Relaxed structures: Pm-3m LiTl(110) on R-3m LiPb(01-12)

2 cells of LiTl(110) on 2 of LiPb(01-12), with [1-1-1] along [2-201]; the film is strained by +2.7% and +2.5% in the plane and −1.2% along its normal. The learned potential PET-MAD placed the film on the substrate, for up to three pairs of terminations. DFT then relaxed up to 6 Å on each side of the interface, with the rest of the substrate held and the rest of the film rigid, and the same atoms of each slab alone.

The interface (20 Li, 10 Pb and 10 Tl atoms), relaxed in r2SCAN+rVV10:
40
Lattice="3.5212 4.9729 0 -3.5212 4.9729 0 0 0 35.84" pbc="T T F"
Pb -1.748 2.499 6.993
Li -3.505 4.984 6.991
Li 0.016 4.984 6.991
Pb -1.748 7.472 6.993
Pb -1.744 4.986 9.437
Pb 1.777 4.987 9.437
Li 0.019 2.501 9.521
Li 0.019 7.474 9.521
Pb -1.742 2.486 11.965
Li -3.502 4.973 11.965
Li 0.019 4.973 11.965
Pb -1.742 7.459 11.965
Li 0.021 2.48 14.449
Pb -1.74 4.965 14.409
Pb 1.78 4.967 14.409
Li 0.018 7.45 14.454
Pb -1.733 2.459 16.895
Li -3.498 4.941 16.903
Li 0.02 4.951 16.897
Pb -1.745 7.434 16.898
Li 0.019 2.447 19.315
Tl -1.733 4.941 19.347
Tl 1.781 4.936 19.346
Li 0.028 7.429 19.305
Li 0.025 4.921 21.683
Tl -1.731 7.412 21.716
Tl 1.779 7.413 21.717
Li 0.023 9.905 21.679
Li 0.024 2.433 24.071
Tl -1.736 4.92 24.071
Tl 1.785 4.92 24.071
Li 0.024 7.406 24.071
Li 0.02 4.923 26.337
Li 0.02 9.896 26.337
Tl -1.746 7.408 26.515
Tl 1.775 7.408 26.515
Tl -1.746 4.919 28.735
Tl 1.775 4.919 28.735
Li 0.014 2.432 28.853
Li 0.014 7.405 28.853

The slab of R-3m LiPb(01-12) alone (10 Li and 10 Pb atoms), relaxed in r2SCAN+rVV10:
20
Lattice="3.5212 4.9729 0 -3.5212 4.9729 0 0 0 23.04" pbc="T T F"
Pb -1.748 2.499 6.535
Li -3.505 4.984 6.532
Li 0.016 4.984 6.532
Pb -1.748 7.472 6.535
Pb -1.744 4.986 8.978
Pb 1.777 4.987 8.978
Li 0.019 2.501 9.063
Li 0.019 7.474 9.063
Pb -1.742 2.486 11.507
Li -3.502 4.973 11.507
Li 0.019 4.973 11.507
Pb -1.742 7.459 11.507
Li 0.019 2.754 13.913
Li 0.021 7.686 14.036
Pb -1.74 5.185 14.056
Pb 1.779 5.183 14.058
Pb -1.55 2.41 16.491
Pb 1.59 2.412 16.488
Li 0.019 5.037 16.489
Li 0.022 9.708 16.552

The strained slab of Pm-3m LiTl(110) alone (10 Li and 10 Tl atoms), relaxed in r2SCAN+rVV10:
20
Lattice="3.5212 4.9729 0 -3.5212 4.9729 0 0 0 23.04" pbc="T T F"
Li 0.019 2.418 6.745
Li 0.021 7.411 6.74
Tl -1.733 4.913 6.849
Tl 1.768 4.914 6.848
Tl -1.733 7.398 9.081
Tl 1.781 7.397 9.082
Li 0.025 9.887 9.245
Li 0.026 4.907 9.256
Li 0.028 2.415 11.518
Tl -1.732 4.901 11.518
Tl 1.789 4.901 11.518
Li 0.028 7.388 11.518
Li 0.023 4.904 13.784
Li 0.023 9.877 13.784
Tl -1.742 7.389 13.962
Tl 1.779 7.389 13.962
Tl -1.742 4.901 16.182
Tl 1.779 4.901 16.182
Li 0.017 2.414 16.3
Li 0.017 7.387 16.3
